Relaxed structures from a DFT study of a free-standing (110) film of 8 cation layers cut from polar orthorhombic (Pca21) ZrO2; polar axis c, with 3 NH3 taken up on each face per 37 Å² cell

They can include metastable forms, forms that only their symmetry keeps from distorting, and reference structures, such as a clean host or a free molecule. Many lattices were held, and may come from another functional. Learned potentials proposed many of the starting structures, and made any amorphous part.

A film (18 H, 6 N, 32 O and 16 Zr atoms), relaxed in r2SCAN+rVV10:
72
Lattice="5.0847 0 0 0 7.3097 0 0 0 33.9" pbc="T T F"
H 3.995 5.125 7.022
N 3.435 5.389 7.827
H 2.715 4.673 7.931
H 1.718 6.991 8.031
H 0.54 3.536 8.081
H 0.071 7.179 8.052
H 1.051 1.173 8.379
N 0.939 0.158 8.495
O 1.214 3.182 8.667
H 4.014 5.295 8.669
H 3.28 1.462 9.556
H 3.623 7.197 9.743
N 3.195 0.686 10.208
O 5.05 5.328 10.385
Zr 1.233 3.655 10.681
O 2.437 5.39 10.658
Zr 1.192 7.023 10.801
O 0.578 1.713 11.152
O 3.081 3.174 11.564
Zr 3.785 5.224 12.171
Zr 3.838 1.456 12.316
O 5.048 6.885 12.532
O 0.44 4.041 12.59
O 2.514 7.112 12.564
O 5.083 1.737 14.007
O 3.04 4.66 14.009
O 2.543 1.91 14.141
Zr 1.262 0.036 14.273
Zr 1.246 3.565 14.407
O 0.539 5.538 14.902
O 3.097 7.043 15.347
Zr 3.792 1.703 15.859
Zr 3.787 5.234 15.972
O 5.061 3.383 16.115
O 0.557 0.634 16.213
O 2.52 3.528 16.249
O 3.1 1.141 17.687
O 5.063 5.556 17.652
O 2.519 5.701 17.785
Zr 1.245 3.85 17.93
Zr 1.251 0.072 18.04
O 0.554 2.042 18.552
O 3.083 3.547 18.996
Zr 3.788 5.52 19.493
Zr 3.805 1.738 19.627
O 0.001 7.175 19.758
O 2.542 0.037 19.893
O 0.499 4.424 19.892
O 5.055 1.973 21.336
O 2.984 5.042 21.311
O 2.506 2.199 21.367
Zr 1.295 0.32 21.584
Zr 1.243 3.861 21.729
O 0.538 5.911 22.334
O 3.121 0.062 22.746
Zr 3.733 2.061 23.099
O 4.979 3.694 23.243
Zr 3.776 5.43 23.22
O 2.509 3.758 23.517
N 0.652 1.089 23.692
H 1.079 1.888 24.157
H 0.738 0.313 24.344
H 1.472 3.787 25.231
O 3.755 5.905 25.233
N 3.482 1.618 25.404
H 3.593 0.602 25.521
H 2.614 1.908 25.848
H 3.081 5.55 25.819
H 4.261 2.094 25.867
H 0.173 4.407 25.971
N 0.893 3.691 26.073
H 1.453 3.954 26.878

A film (18 H, 6 N, 32 O and 16 Zr atoms), relaxed in r2SCAN+rVV10:
72
Lattice="5.0847 0 0 0 7.3097 0 0 0 33.8" pbc="T T F"
H 3.996 5.133 6.98
N 3.436 5.397 7.786
H 2.717 4.679 7.891
H 0.544 3.542 8.039
H 1.725 6.996 7.99
H 0.078 7.184 8.01
H 1.058 1.179 8.337
N 0.946 0.164 8.453
O 1.219 3.189 8.625
H 4.017 5.303 8.627
H 3.286 1.469 9.514
H 3.628 7.203 9.702
N 3.201 0.693 10.166
O 5.056 5.335 10.343
Zr 1.238 3.662 10.639
O 2.442 5.397 10.616
Zr 1.197 7.03 10.759
O 0.584 1.72 11.11
O 3.087 3.181 11.521
Zr 3.79 5.231 12.13
Zr 3.843 1.463 12.274
O 0.445 4.049 12.548
O 5.053 6.893 12.49
O 2.518 7.12 12.523
O 0.003 1.746 13.966
O 3.045 4.668 13.967
O 2.548 1.918 14.099
Zr 1.267 0.044 14.231
Zr 1.25 3.573 14.366
O 0.543 5.546 14.86
O 3.102 7.051 15.305
Zr 3.797 1.711 15.817
Zr 3.791 5.242 15.93
O 5.065 3.392 16.074
O 0.563 0.644 16.171
O 2.525 3.536 16.207
O 3.104 1.148 17.645
O 5.068 5.568 17.608
O 2.524 5.71 17.742
Zr 1.248 3.859 17.888
Zr 1.254 0.081 17.998
O 0.558 2.05 18.511
O 3.088 3.555 18.949
Zr 3.793 5.529 19.45
Zr 3.805 1.749 19.582
O 0.003 7.189 19.718
O 0.503 4.429 19.846
O 2.544 0.046 19.853
O 5.051 1.996 21.303
O 2.502 2.199 21.324
O 2.981 5.051 21.255
Zr 1.29 0.327 21.539
Zr 1.243 3.872 21.694
O 0.521 5.908 22.26
O 3.098 0.064 22.731
Zr 3.733 2.072 23.056
Zr 3.773 5.435 23.18
O 4.998 3.707 23.257
O 2.522 3.771 23.444
N 0.632 1.086 23.65
H 1.117 1.851 24.114
H 0.671 0.298 24.293
H 0.772 3.786 25.177
O 3.855 5.999 25.17
N 3.419 1.634 25.356
H 3.388 0.612 25.469
H 2.603 2.091 25.777
H 4.425 5.553 25.802
H 4.243 1.953 25.858
H 1.99 4.425 26.016
N 1.256 3.721 26.075
H 0.624 3.997 26.82

A film (18 H, 6 N, 32 O and 16 Zr atoms), relaxed in r2SCAN+rVV10:
72
Lattice="5.0847 0 0 0 7.3097 0 0 0 33.9" pbc="T T F"
H 3.998 5.134 7
N 3.438 5.398 7.805
H 2.717 4.682 7.909
H 1.721 6.998 8.009
H 0.074 7.185 8.031
H 0.538 3.54 8.057
H 1.054 1.18 8.357
N 0.942 0.165 8.474
O 1.215 3.192 8.643
H 4.018 5.304 8.647
H 3.284 1.471 9.534
H 3.626 7.206 9.722
N 3.198 0.695 10.187
O 5.054 5.337 10.363
O 2.44 5.399 10.636
Zr 1.236 3.664 10.657
Zr 1.195 7.032 10.78
O 0.581 1.722 11.129
O 3.085 3.183 11.54
Zr 3.788 5.233 12.149
Zr 3.841 1.465 12.293
O 5.051 6.894 12.51
O 2.517 7.122 12.543
O 0.443 4.049 12.567
O 0.001 1.747 13.986
O 3.043 4.67 13.988
O 2.546 1.92 14.121
Zr 1.265 0.046 14.252
Zr 1.248 3.575 14.386
O 0.541 5.548 14.88
O 3.099 7.052 15.327
Zr 3.795 1.712 15.838
Zr 3.79 5.244 15.952
O 5.063 3.393 16.094
O 0.559 0.643 16.193
O 2.523 3.54 16.229
O 5.065 5.567 17.631
O 3.101 1.152 17.667
O 2.521 5.712 17.768
Zr 1.246 3.862 17.909
Zr 1.252 0.082 18.021
O 0.555 2.053 18.532
O 3.083 3.557 18.976
Zr 3.789 5.53 19.479
Zr 3.807 1.752 19.605
O 0.003 7.188 19.738
O 2.543 0.053 19.878
O 0.498 4.429 19.871
O 5.053 1.989 21.324
O 2.98 5.056 21.287
O 2.506 2.21 21.352
Zr 1.296 0.329 21.565
Zr 1.248 3.883 21.711
O 0.526 5.918 22.291
O 3.096 0.07 22.755
Zr 3.735 2.08 23.075
Zr 3.792 5.442 23.227
O 4.995 3.709 23.254
O 2.519 3.769 23.501
N 0.636 1.114 23.682
H 1.123 1.91 24.087
H 0.707 0.34 24.34
O 3.984 6.04 25.18
H 1.362 4.207 25.255
H 3.61 0.508 25.433
N 3.399 1.524 25.365
H 2.474 1.692 25.747
H 4.76 5.656 25.656
H 4.056 2.029 25.951
N 1.277 4.79 26.091
H 2.167 5.29 26.128
H 1.241 4.18 26.9
